Relaxed structures from a DFT study of the etch step (*O)2SiF2 + H2O(g) + H2O(g) → (*O)SiF2(OH) + *OH + H2O(g) (H2O breaking the Si-O back bond, with a second H2O as the proton's relay) on α-quartz SiO2(0001) with 9.7 geminal silanols per nm²

They can include metastable forms, forms that only their symmetry keeps from distorting, and reference structures, such as a clean host or a free molecule. Many lattices were held, and may come from another functional. Learned potentials proposed many of the starting structures, and made any amorphous part.

A slab (2 F, 30 H, 84 O and 35 Si atoms), relaxed in r2SCAN+rVV10 with the first 56 atoms held:
151
Lattice="12.8783 0 0 -6.4392 11.153 0 0 0 25" pbc="T T F"
O 4.898 0.035 6
H 0.004 0.703 6.009
O 0.299 1.628 6
H 8.283 2.296 6.009
O 8.578 3.221 6
H 3.683 3.89 6.009
O 3.978 4.815 6
H -0.916 5.483 6.009
O -0.621 6.408 6
H 7.363 7.076 6.009
O 7.658 8.001 6
H 2.764 8.669 6.009
O 3.058 9.595 6
H -1.836 10.263 6.009
H 6.634 0.006 6.192
H 2.035 1.599 6.192
H 10.314 3.192 6.192
H 5.714 4.786 6.192
H 1.115 6.379 6.192
H -3.484 7.972 6.192
H 4.794 9.565 6.192
O 7.541 0.274 6.441
O 2.942 1.867 6.441
O -1.658 3.46 6.441
O 6.621 5.053 6.441
O 2.022 6.647 6.441
O -2.578 8.24 6.441
O 5.701 9.833 6.441
Si 4.106 0.968 7.098
Si -0.493 2.562 7.098
Si 7.786 4.155 7.098
Si 3.187 5.748 7.098
Si -1.413 7.341 7.098
Si 6.866 8.935 7.098
Si 2.267 10.528 7.098
O 9.677 0.513 7.697
O 5.077 2.107 7.697
O 0.478 3.7 7.697
O 8.757 5.293 7.697
O 4.157 6.887 7.697
O -0.442 8.48 7.697
O -5.042 10.073 7.697
O -0.869 1.538 8.291
O 7.41 3.131 8.291
O 2.81 4.724 8.291
O -1.789 6.317 8.291
O 6.49 7.911 8.291
O 1.891 9.504 8.291
O -2.709 11.097 8.291
Si 10.744 0.739 8.89
Si 6.144 2.333 8.89
Si 1.545 3.926 8.89
Si -3.054 5.519 8.89
Si 5.225 7.113 8.89
Si 0.625 8.706 8.89
Si -3.974 10.299 8.89
O 6.624 0.911 9.474
O 2.049 2.525 9.514
O 10.325 4.097 9.459
O 5.679 5.685 9.481
O 1.1 7.303 9.531
O -3.501 8.88 9.487
O 4.799 10.47 9.459
O 10.027 1.561 10.074
O 5.476 3.157 10.11
O 0.842 4.772 10.078
O 9.151 6.357 10.101
O 4.528 7.938 10.087
O -0.069 9.551 10.088
O -4.634 11.143 10.102
Si 1.754 1.482 10.714
Si 9.985 3.062 10.653
Si 5.409 4.658 10.699
Si 0.812 6.25 10.729
Si -3.77 7.854 10.709
Si 4.471 9.441 10.658
Si -0.097 11.043 10.692
O 8.513 3.333 11.245
O 0.277 1.693 11.331
O 3.003 9.682 11.274
O 4.894 0.137 11.371
O 3.949 4.818 11.371
O -0.629 6.488 11.422
O 7.65 8.085 11.372
O 7.459 0.128 11.834
O -1.8 3.242 11.822
O 6.537 4.933 11.824
O -2.635 8.109 11.835
O 5.578 9.659 11.811
O 2.865 1.691 11.886
O 1.948 6.42 11.873
Si -0.473 2.594 12.448
Si 7.87 4.247 12.416
Si 2.345 10.591 12.44
Si 4.185 1.015 12.524
Si 3.236 5.7 12.526
Si -1.355 7.413 12.542
Si 6.869 8.978 12.473
O 9.847 0.542 12.933
O 0.532 3.764 12.914
O 8.951 5.322 12.932
O -5.006 10.155 12.981
O 4.296 6.777 13.07
O -0.313 8.519 13.088
O 5.206 2.073 13.175
O 7.483 3.337 13.683
O 1.961 9.686 13.717
O 3.722 0.057 13.774
O -0.823 1.707 13.76
O 2.781 4.783 13.794
O -1.839 6.58 13.834
O 6.451 8.116 13.764
Si 10.778 0.815 14.243
Si 1.411 4.055 14.239
Si -3.971 10.294 14.183
Si 6.311 2.445 14.322
Si -3.026 5.563 14.275
Si 5.249 7.184 14.319
Si 0.71 8.849 14.31
F -3.441 8.895 14.672
O -2.142 4.292 14.784
O 5.004 10.669 14.899
O 7.086 1.187 14.963
H 1.089 2.016 15.048
O 1.812 2.657 14.993
O 6.054 5.97 15.013
O 1.408 7.566 15.002
H 10.32 3.458 15.093
H 0.97 6.697 15.146
H 4.569 9.828 15.135
H 6.745 0.274 15.152
H -0.409 4.848 15.201
O 0.554 5.042 15.215
H 8.946 1.559 15.283
O 9.907 1.739 15.275
H 5.699 5.09 15.264
H 7.955 6.154 15.314
H 3.364 7.857 15.314
O 4.319 8.051 15.348
O -0.007 9.859 15.36
F -4.668 10.945 15.442
O 5.59 3.378 15.451
O 8.917 6.123 15.459
H 4.076 0.95 15.603
H 4.982 2.865 16.025
H -0.763 9.668 15.974
H 3.089 1.883 16.244
O 3.941 1.444 16.428
H -2.747 9.192 16.958
O -1.987 9.772 17.081
H -2.339 10.668 17.207

A slab (2 F, 30 H, 84 O and 35 Si atoms), relaxed in r2SCAN+rVV10 with the first 56 atoms held:
151
Lattice="12.8783 0 0 -6.4392 11.153 0 0 0 25" pbc="T T F"
O 4.898 0.035 6
H 0.004 0.703 6.009
O 0.299 1.628 6
H 8.283 2.296 6.009
O 8.578 3.221 6
H 3.683 3.89 6.009
O 3.978 4.815 6
H -0.916 5.483 6.009
O -0.621 6.408 6
H 7.363 7.076 6.009
O 7.658 8.001 6
H 2.764 8.669 6.009
O 3.058 9.595 6
H -1.836 10.263 6.009
H 6.634 0.006 6.192
H 2.035 1.599 6.192
H 10.314 3.192 6.192
H 5.714 4.786 6.192
H 1.115 6.379 6.192
H -3.484 7.972 6.192
H 4.794 9.565 6.192
O 7.541 0.274 6.441
O 2.942 1.867 6.441
O -1.658 3.46 6.441
O 6.621 5.053 6.441
O 2.022 6.647 6.441
O -2.578 8.24 6.441
O 5.701 9.833 6.441
Si 4.106 0.968 7.098
Si -0.493 2.562 7.098
Si 7.786 4.155 7.098
Si 3.187 5.748 7.098
Si -1.413 7.341 7.098
Si 6.866 8.935 7.098
Si 2.267 10.528 7.098
O 9.677 0.513 7.697
O 5.077 2.107 7.697
O 0.478 3.7 7.697
O 8.757 5.293 7.697
O 4.157 6.887 7.697
O -0.442 8.48 7.697
O -5.042 10.073 7.697
O -0.869 1.538 8.291
O 7.41 3.131 8.291
O 2.81 4.724 8.291
O -1.789 6.317 8.291
O 6.49 7.911 8.291
O 1.891 9.504 8.291
O -2.709 11.097 8.291
Si 10.744 0.739 8.89
Si 6.144 2.333 8.89
Si 1.545 3.926 8.89
Si -3.054 5.519 8.89
Si 5.225 7.113 8.89
Si 0.625 8.706 8.89
Si -3.974 10.299 8.89
O -3.454 8.878 9.439
O 6.626 0.912 9.472
O 2.042 2.52 9.514
O 10.323 4.1 9.464
O 5.663 5.683 9.492
O 1.102 7.302 9.534
O 4.793 10.483 9.497
O 10.003 1.564 10.059
O 5.464 3.155 10.101
O 0.827 4.758 10.069
O 9.142 6.371 10.091
O 4.565 7.952 10.105
O -0.075 9.552 10.082
O -4.629 11.132 10.115
Si 9.958 3.059 10.643
Si 1.762 1.478 10.722
Si 5.375 4.648 10.702
Si 0.787 6.234 10.71
Si -3.745 7.881 10.673
Si 4.505 9.448 10.704
Si -0.101 11.045 10.691
O 8.484 3.348 11.224
O 0.279 1.695 11.339
O 7.696 8.213 11.316
O 3.037 9.642 11.348
O 4.903 0.152 11.384
O 3.902 4.797 11.35
O -0.68 6.443 11.355
O 7.481 0.12 11.81
O -1.842 3.217 11.828
O 6.491 4.917 11.846
O -2.622 8.115 11.809
O 2.867 1.688 11.89
O 1.887 6.376 11.889
O 5.623 9.695 11.85
Si -0.503 2.583 12.44
Si 7.847 4.25 12.404
Si 4.215 1.058 12.537
Si 3.167 5.631 12.526
Si -1.348 7.399 12.477
Si 6.882 8.932 12.507
Si 2.342 10.587 12.464
O 9.848 0.538 12.949
O 0.449 3.789 12.921
O 8.919 5.348 12.903
O -0.242 8.459 12.975
O 5.227 2.222 13.057
O 4.19 6.692 13.13
O -5.074 9.937 13.395
O 6.42 7.825 13.561
O 7.527 3.346 13.699
O 3.884 0.142 13.836
O -0.839 1.716 13.768
O 2.724 4.702 13.786
O -1.825 6.586 13.793
O 1.91 9.747 13.776
Si 1.326 4.056 14.247
Si -3.052 5.619 14.223
Si 10.768 0.822 14.259
Si 6.298 2.469 14.262
Si 5.205 7.101 14.318
Si 0.661 8.844 14.265
H 3.881 0.622 14.688
O -2.273 4.346 14.849
O 7.008 1.146 14.864
Si -4.637 9.782 14.944
H 1.028 1.954 14.969
O 1.679 2.667 15.031
O 1.395 7.616 15.015
O 5.001 10.702 14.95
H 6.575 0.284 15.051
H 10.2 3.479 15.073
O 5.975 5.945 15.134
H 4.621 9.82 15.145
O 0.519 5.087 15.221
H 0.966 6.747 15.178
H 3.381 7.955 15.249
O -3.211 9.067 15.232
H -1.245 9.617 15.161
H 8.922 1.556 15.265
O 9.876 1.763 15.266
H -0.443 4.909 15.251
H 5.67 5.028 15.323
H 7.957 6.29 15.322
O 8.926 6.417 15.324
O 4.344 8.109 15.282
O -0.283 9.753 15.252
O 5.617 3.377 15.435
H -3.35 8.117 15.444
F 1.76 0.066 15.608
F 7.186 8.969 15.802
H 2.978 2.033 15.933
H 4.969 2.879 15.98
O 3.835 1.652 16.241
H 3.631 1.11 17.009

A slab (2 F, 30 H, 84 O and 35 Si atoms), relaxed in r2SCAN+rVV10 with the first 56 atoms held:
151
Lattice="12.8783 0 0 -6.4392 11.153 0 0 0 25" pbc="T T F"
O 4.898 0.035 6
H 0.004 0.703 6.009
O 0.299 1.628 6
H 8.283 2.296 6.009
O 8.578 3.221 6
H 3.683 3.89 6.009
O 3.978 4.815 6
H -0.916 5.483 6.009
O -0.621 6.408 6
H 7.363 7.076 6.009
O 7.658 8.001 6
H 2.764 8.669 6.009
O 3.058 9.595 6
H -1.836 10.263 6.009
H 6.634 0.006 6.192
H 2.035 1.599 6.192
H 10.314 3.192 6.192
H 5.714 4.786 6.192
H 1.115 6.379 6.192
H -3.484 7.972 6.192
H 4.794 9.565 6.192
O 7.541 0.274 6.441
O 2.942 1.867 6.441
O -1.658 3.46 6.441
O 6.621 5.053 6.441
O 2.022 6.647 6.441
O -2.578 8.24 6.441
O 5.701 9.833 6.441
Si 4.106 0.968 7.098
Si -0.493 2.562 7.098
Si 7.786 4.155 7.098
Si 3.187 5.748 7.098
Si -1.413 7.341 7.098
Si 6.866 8.935 7.098
Si 2.267 10.528 7.098
O 9.677 0.513 7.697
O 5.077 2.107 7.697
O 0.478 3.7 7.697
O 8.757 5.293 7.697
O 4.157 6.887 7.697
O -0.442 8.48 7.697
O -5.042 10.073 7.697
O -0.869 1.538 8.291
O 7.41 3.131 8.291
O 2.81 4.724 8.291
O -1.789 6.317 8.291
O 6.49 7.911 8.291
O 1.891 9.504 8.291
O -2.709 11.097 8.291
Si 10.744 0.739 8.89
Si 6.144 2.333 8.89
Si 1.545 3.926 8.89
Si -3.054 5.519 8.89
Si 5.225 7.113 8.89
Si 0.625 8.706 8.89
Si -3.974 10.299 8.89
O 6.641 0.911 9.46
O 2.036 2.516 9.502
O 10.315 4.097 9.465
O 5.688 5.692 9.499
O 1.114 7.303 9.52
O -3.494 8.881 9.483
O 4.787 10.474 9.478
O 10.02 1.564 10.069
O 5.472 3.156 10.105
O 0.852 4.77 10.081
O 9.15 6.363 10.102
O 4.528 7.942 10.087
O -0.072 9.549 10.084
O -4.647 11.138 10.099
Si 1.735 1.479 10.705
Si 9.967 3.061 10.655
Si 5.405 4.652 10.706
Si 0.826 6.251 10.718
Si -3.765 7.862 10.708
Si 4.471 9.439 10.677
Si -0.1 11.048 10.677
O 4.884 0.167 11.322
O 0.256 1.697 11.32
O 8.499 3.331 11.256
O 3.005 9.662 11.311
O 3.935 4.817 11.355
O -0.629 6.481 11.381
O 7.67 8.121 11.39
O 7.451 0.121 11.827
O -1.823 3.243 11.829
O -2.622 8.107 11.829
O 5.583 9.664 11.825
O 2.84 1.694 11.877
O 6.515 4.899 11.859
O 1.953 6.428 11.87
Si -0.491 2.593 12.441
Si 4.175 1.024 12.493
Si 7.841 4.2 12.452
Si 3.237 5.696 12.521
Si -1.338 7.4 12.51
Si 6.881 9.001 12.498
Si 2.328 10.59 12.453
O 9.831 0.545 12.937
O 0.501 3.777 12.901
O 8.903 5.288 12.994
O -5.028 10.188 13.042
O 5.181 2.106 13.123
O 4.316 6.749 13.075
O -0.276 8.484 13.056
O 3.761 0.036 13.717
O 7.474 3.254 13.7
O -0.836 1.706 13.756
O 2.769 4.774 13.779
O -1.813 6.535 13.786
O 6.464 8.107 13.766
O 1.926 9.725 13.756
Si 10.768 0.809 14.241
Si 1.402 4.042 14.214
Si -3.935 10.334 14.2
Si 6.242 2.417 14.324
Si -3.005 5.552 14.27
Si 5.272 7.164 14.321
Si 0.719 8.802 14.303
F -3.431 8.92 14.673
O -2.155 4.279 14.817
O 1.81 2.623 14.921
O 1.476 7.512 14.928
O 4.993 10.664 14.897
O 6.957 1.116 14.967
H 1.098 1.971 14.986
O 6.092 5.963 15.022
H 10.303 3.436 15.097
H 1.026 6.659 15.12
H 4.569 9.816 15.129
H 6.552 0.253 15.193
H -0.397 4.82 15.222
O 0.566 5.006 15.234
H 8.941 1.542 15.298
O 9.896 1.733 15.279
H 5.743 5.07 15.253
H 3.379 7.827 15.298
O 4.333 8.033 15.341
O 5.55 3.384 15.428
H 8.053 6.258 15.376
O -0.09 9.67 15.42
O 9.022 6.227 15.477
F -4.564 11.021 15.476
H -0.765 9.166 15.935
H 4.88 2.977 16.046
H 2.93 2.311 16.252
H -2.61 7.65 16.311
O -1.855 8.087 16.739
O 3.671 2.302 16.89
H 3.735 1.399 17.216
H -1.613 7.528 17.482

A slab (2 F, 30 H, 84 O and 35 Si atoms), relaxed in r2SCAN+rVV10 with the first 56 atoms held:
151
Lattice="12.8783 0 0 -6.4392 11.153 0 0 0 25" pbc="T T F"
O 4.898 0.035 6
H 0.004 0.703 6.009
O 0.299 1.628 6
H 8.283 2.296 6.009
O 8.578 3.221 6
H 3.683 3.89 6.009
O 3.978 4.815 6
H -0.916 5.483 6.009
O -0.621 6.408 6
H 7.363 7.076 6.009
O 7.658 8.001 6
H 2.764 8.669 6.009
O 3.058 9.595 6
H -1.836 10.263 6.009
H 6.634 0.006 6.192
H 2.035 1.599 6.192
H 10.314 3.192 6.192
H 5.714 4.786 6.192
H 1.115 6.379 6.192
H -3.484 7.972 6.192
H 4.794 9.565 6.192
O 7.541 0.274 6.441
O 2.942 1.867 6.441
O -1.658 3.46 6.441
O 6.621 5.053 6.441
O 2.022 6.647 6.441
O -2.578 8.24 6.441
O 5.701 9.833 6.441
Si 4.106 0.968 7.098
Si -0.493 2.562 7.098
Si 7.786 4.155 7.098
Si 3.187 5.748 7.098
Si -1.413 7.341 7.098
Si 6.866 8.935 7.098
Si 2.267 10.528 7.098
O 9.677 0.513 7.697
O 5.077 2.107 7.697
O 0.478 3.7 7.697
O 8.757 5.293 7.697
O 4.157 6.887 7.697
O -0.442 8.48 7.697
O -5.042 10.073 7.697
O -0.869 1.538 8.291
O 7.41 3.131 8.291
O 2.81 4.724 8.291
O -1.789 6.317 8.291
O 6.49 7.911 8.291
O 1.891 9.504 8.291
O -2.709 11.097 8.291
Si 10.744 0.739 8.89
Si 6.144 2.333 8.89
Si 1.545 3.926 8.89
Si -3.054 5.519 8.89
Si 5.225 7.113 8.89
Si 0.625 8.706 8.89
Si -3.974 10.299 8.89
O 6.64 0.913 9.465
O 2.046 2.524 9.514
O 10.313 4.097 9.468
O 5.676 5.683 9.478
O 1.099 7.302 9.528
O -3.502 8.88 9.487
O 4.805 10.473 9.464
O 10.022 1.559 10.073
O 5.474 3.155 10.109
O 0.839 4.772 10.077
O 9.149 6.362 10.099
O 4.534 7.94 10.089
O -0.068 9.55 10.086
O -4.636 11.142 10.101
Si 1.751 1.48 10.713
Si 9.973 3.058 10.659
Si 5.407 4.656 10.697
Si 0.809 6.25 10.727
Si -3.772 7.857 10.711
Si 4.479 9.443 10.664
Si -0.096 11.046 10.682
O 4.887 0.152 11.33
O 0.271 1.689 11.327
O 8.503 3.317 11.265
O 3.007 9.683 11.27
O 3.946 4.815 11.367
O -0.63 6.491 11.423
O 7.654 8.097 11.384
O 7.453 0.12 11.835
O -1.807 3.237 11.825
O 6.536 4.937 11.82
O -2.637 8.11 11.836
O 5.58 9.661 11.823
O 2.858 1.691 11.888
O 1.945 6.418 11.871
Si -0.481 2.585 12.443
Si 7.859 4.243 12.427
Si 2.341 10.585 12.437
Si 4.188 1.007 12.506
Si 3.234 5.698 12.52
Si -1.36 7.414 12.543
Si 6.872 8.983 12.492
O 9.84 0.538 12.936
O 0.525 3.758 12.907
O 8.95 5.313 12.934
O -5.015 10.157 13.024
O 5.218 2.067 13.14
O 4.292 6.775 13.066
O -0.322 8.521 13.096
O 3.753 0.023 13.729
O 7.452 3.36 13.707
O 1.965 9.671 13.71
O -0.825 1.699 13.758
O 2.775 4.784 13.791
O -1.844 6.578 13.833
O 6.446 8.105 13.77
Si 10.769 0.815 14.245
Si 1.406 4.054 14.225
Si -3.945 10.313 14.198
Si 6.285 2.436 14.318
Si -3.027 5.557 14.275
Si 5.239 7.179 14.319
Si 0.706 8.85 14.311
F -3.455 8.913 14.725
O -2.136 4.289 14.783
O 4.988 10.673 14.916
O 7.091 1.196 14.959
H 1.112 1.979 14.979
O 1.814 2.646 14.971
O 6.032 5.959 15.019
O 1.4 7.561 15.003
H 6.758 0.279 15.141
H 10.325 3.454 15.088
H 0.959 6.695 15.144
H 4.553 9.829 15.139
H -0.414 4.829 15.201
O 0.551 5.022 15.22
H 8.934 1.579 15.265
O 9.897 1.751 15.266
H 5.671 5.077 15.251
H 7.955 6.148 15.315
H 3.349 7.854 15.302
O 4.305 8.046 15.343
O 5.528 3.349 15.438
O 0.019 9.87 15.365
F -4.618 11.018 15.446
O 8.915 6.105 15.464
H -0.805 9.786 15.908
H 4.898 2.875 16.025
H 2.964 2.092 16.169
O 3.706 1.847 16.769
H -2.836 9.639 16.945
O -2.049 10.193 16.948
H -2.36 11.115 16.88
H 3.443 2.153 17.644

A slab (2 F, 30 H, 84 O and 35 Si atoms), relaxed in r2SCAN+rVV10 with the first 56 atoms held:
151
Lattice="12.8783 0 0 -6.4392 11.153 0 0 0 25" pbc="T T F"
O 4.898 0.035 6
H 0.004 0.703 6.009
O 0.299 1.628 6
H 8.283 2.296 6.009
O 8.578 3.221 6
H 3.683 3.89 6.009
O 3.978 4.815 6
H -0.916 5.483 6.009
O -0.621 6.408 6
H 7.363 7.076 6.009
O 7.658 8.001 6
H 2.764 8.669 6.009
O 3.058 9.595 6
H -1.836 10.263 6.009
H 6.634 0.006 6.192
H 2.035 1.599 6.192
H 10.314 3.192 6.192
H 5.714 4.786 6.192
H 1.115 6.379 6.192
H -3.484 7.972 6.192
H 4.794 9.565 6.192
O 7.541 0.274 6.441
O 2.942 1.867 6.441
O -1.658 3.46 6.441
O 6.621 5.053 6.441
O 2.022 6.647 6.441
O -2.578 8.24 6.441
O 5.701 9.833 6.441
Si 4.106 0.968 7.098
Si -0.493 2.562 7.098
Si 7.786 4.155 7.098
Si 3.187 5.748 7.098
Si -1.413 7.341 7.098
Si 6.866 8.935 7.098
Si 2.267 10.528 7.098
O 9.677 0.513 7.697
O 5.077 2.107 7.697
O 0.478 3.7 7.697
O 8.757 5.293 7.697
O 4.157 6.887 7.697
O -0.442 8.48 7.697
O -5.042 10.073 7.697
O -0.869 1.538 8.291
O 7.41 3.131 8.291
O 2.81 4.724 8.291
O -1.789 6.317 8.291
O 6.49 7.911 8.291
O 1.891 9.504 8.291
O -2.709 11.097 8.291
Si 10.744 0.739 8.89
Si 6.144 2.333 8.89
Si 1.545 3.926 8.89
Si -3.054 5.519 8.89
Si 5.225 7.113 8.89
Si 0.625 8.706 8.89
Si -3.974 10.299 8.89
O 4.803 10.466 9.443
O 6.635 0.911 9.468
O 2.038 2.522 9.516
O 10.304 4.096 9.472
O 5.687 5.688 9.483
O 1.108 7.305 9.534
O -3.5 8.881 9.485
O 10.037 1.56 10.083
O 5.477 3.159 10.106
O 0.847 4.776 10.08
O 9.148 6.364 10.099
O 4.528 7.94 10.089
O -0.068 9.544 10.085
O -4.652 11.138 10.092
Si 1.73 1.472 10.709
Si 9.987 3.06 10.672
Si 5.422 4.658 10.698
Si 0.818 6.253 10.732
Si -3.771 7.862 10.711
Si 4.478 9.448 10.652
Si -0.11 11.039 10.677
O 4.857 0.116 11.299
O 0.251 1.681 11.321
O 8.52 3.303 11.296
O 3.007 9.708 11.257
O 3.963 4.824 11.372
O -0.617 6.495 11.432
O 7.66 8.114 11.392
O 7.426 0.117 11.843
O -1.782 3.264 11.823
O 6.549 4.927 11.825
O -2.626 8.112 11.826
O 5.58 9.682 11.803
O 2.835 1.667 11.886
O 1.954 6.413 11.884
Si 2.335 10.6 12.427
Si 4.156 0.955 12.482
Si -0.472 2.583 12.453
Si 7.862 4.227 12.45
Si 3.254 5.71 12.523
Si -1.353 7.423 12.544
Si 6.88 9.027 12.482
O 9.806 0.575 12.936
O 0.576 3.72 12.92
O 8.947 5.292 12.976
O -5.02 10.211 13.001
O 5.204 2.032 13.067
O 4.313 6.781 13.076
O -0.319 8.533 13.097
O 7.415 3.336 13.719
O 1.977 9.68 13.699
O -2.683 11.139 13.722
O -0.846 1.707 13.76
O 2.824 4.776 13.799
O -1.841 6.586 13.83
O 6.438 8.168 13.768
Si 10.742 0.837 14.246
Si 1.443 4.041 14.241
Si -3.964 10.31 14.21
Si 6.181 2.468 14.284
Si -3.004 5.555 14.297
Si 5.248 7.233 14.325
Si 0.708 8.88 14.309
F -3.575 8.857 14.657
O -2.091 4.298 14.792
H 4.356 3.586 14.868
O 4.939 10.689 14.916
O 1.951 2.691 15.008
O 6.073 6.04 15.043
O 1.396 7.593 15.014
H 1.323 1.961 15.096
H 10.372 3.469 15.112
H 0.962 6.723 15.148
H 4.506 9.846 15.146
H 6.657 0.362 15.222
O 6.898 1.326 15.154
O 5.239 3.439 15.243
H -0.387 4.832 15.186
O 0.577 5.03 15.201
H 8.923 1.64 15.308
O 9.885 1.789 15.268
H 5.71 5.162 15.264
H 8.005 6.215 15.344
H 3.333 7.872 15.298
O 4.287 8.076 15.341
O 0.027 9.92 15.346
F -4.666 11.059 15.413
O 8.952 6.07 15.508
H -0.838 9.837 15.838
H 3.126 1.964 16.5
O -2.19 10.211 16.605
H 4.107 0.001 16.874
H 4.578 2.21 16.877
O 3.825 1.643 17.091
H -2.639 9.651 17.244

A slab (2 F, 30 H, 84 O and 35 Si atoms), relaxed in r2SCAN+rVV10 with the first 56 atoms held:
151
Lattice="12.8783 0 0 -6.4392 11.153 0 0 0 25" pbc="T T F"
O 4.898 0.035 6
H 0.004 0.703 6.009
O 0.299 1.628 6
H 8.283 2.296 6.009
O 8.578 3.221 6
H 3.683 3.89 6.009
O 3.978 4.815 6
H -0.916 5.483 6.009
O -0.621 6.408 6
H 7.363 7.076 6.009
O 7.658 8.001 6
H 2.764 8.669 6.009
O 3.058 9.595 6
H -1.836 10.263 6.009
H 6.634 0.006 6.192
H 2.035 1.599 6.192
H 10.314 3.192 6.192
H 5.714 4.786 6.192
H 1.115 6.379 6.192
H -3.484 7.972 6.192
H 4.794 9.565 6.192
O 7.541 0.274 6.441
O 2.942 1.867 6.441
O -1.658 3.46 6.441
O 6.621 5.053 6.441
O 2.022 6.647 6.441
O -2.578 8.24 6.441
O 5.701 9.833 6.441
Si 4.106 0.968 7.098
Si -0.493 2.562 7.098
Si 7.786 4.155 7.098
Si 3.187 5.748 7.098
Si -1.413 7.341 7.098
Si 6.866 8.935 7.098
Si 2.267 10.528 7.098
O 9.677 0.513 7.697
O 5.077 2.107 7.697
O 0.478 3.7 7.697
O 8.757 5.293 7.697
O 4.157 6.887 7.697
O -0.442 8.48 7.697
O -5.042 10.073 7.697
O -0.869 1.538 8.291
O 7.41 3.131 8.291
O 2.81 4.724 8.291
O -1.789 6.317 8.291
O 6.49 7.911 8.291
O 1.891 9.504 8.291
O -2.709 11.097 8.291
Si 10.744 0.739 8.89
Si 6.144 2.333 8.89
Si 1.545 3.926 8.89
Si -3.054 5.519 8.89
Si 5.225 7.113 8.89
Si 0.625 8.706 8.89
Si -3.974 10.299 8.89
O 4.811 10.469 9.446
O 6.634 0.913 9.477
O 2.031 2.514 9.501
O 10.29 4.101 9.497
O 5.707 5.699 9.499
O 1.083 7.283 9.487
O -3.496 8.883 9.488
O 10.06 1.566 10.095
O 5.467 3.163 10.098
O 0.853 4.762 10.091
O 9.145 6.368 10.098
O 4.523 7.945 10.081
O -0.057 9.538 10.093
O -4.657 11.132 10.093
Si 1.727 1.471 10.698
Si 10.013 3.06 10.706
Si 5.426 4.658 10.704
Si 0.808 6.255 10.704
Si -3.769 7.862 10.711
Si 4.482 9.45 10.653
Si -0.111 11.034 10.681
O 4.85 0.099 11.293
O 0.259 1.675 11.333
O 3.01 9.721 11.25
O 8.553 3.264 11.367
O 3.961 4.856 11.357
O -0.631 6.468 11.409
O 7.665 8.116 11.398
O -1.732 3.284 11.836
O 6.553 4.874 11.845
O 1.964 6.494 11.811
O -2.627 8.106 11.833
O 5.58 9.671 11.813
O 7.417 0.107 11.856
O 2.84 1.674 11.864
Si 2.332 10.593 12.429
Si 4.159 0.969 12.46
Si -0.438 2.576 12.484
Si 7.851 4.179 12.505
Si 3.261 5.804 12.466
Si -1.347 7.404 12.525
Si 6.88 9.017 12.492
O 9.785 0.575 12.956
O 5.216 2.038 13.026
O 0.651 3.656 12.987
O 8.922 5.261 13.03
O 4.337 6.889 12.968
O -5.023 10.205 13.015
O -0.283 8.494 13.056
O 3.746 0.024 13.719
O 1.987 9.655 13.692
O -0.857 1.692 13.768
O 7.393 3.292 13.782
O 2.804 4.964 13.771
O -1.839 6.585 13.824
O 6.465 8.164 13.792
Si -4.019 10.45 14.232
Si 10.74 0.825 14.254
Si 6.116 2.452 14.307
Si 1.554 4.069 14.263
Si -3.005 5.569 14.319
Si 5.242 7.225 14.278
Si 0.732 8.822 14.282
O -2.106 4.318 14.847
O 6.014 5.971 14.944
F -3.624 9.099 14.939
O 4.922 10.667 14.921
O 2.337 2.843 14.998
O 1.42 7.531 14.978
H 6.565 0.265 15.14
H 10.362 3.476 15.139
H 5.588 5.112 15.149
H 4.485 9.819 15.127
O 6.719 1.25 15.205
H 4.237 3.227 15.236
H -0.348 4.744 15.208
H 0.983 6.671 15.151
F 1.715 0.174 15.345
H 8.938 1.631 15.34
O 9.895 1.781 15.291
H 1.887 2.058 15.335
O 5.194 3.42 15.256
O 0.613 4.941 15.27
H 3.335 7.822 15.287
O 4.286 8.043 15.319
O 0.004 9.821 15.329
H 8.007 6.229 15.352
O 8.965 6.181 15.503
H -0.67 9.491 16.007
H 5.25 1.094 16.615
H -2.497 8.742 16.754
O 4.4 0.784 16.969
O -1.734 9.205 17.123
H -2.018 10.135 17.239
H 4.162 1.418 17.652
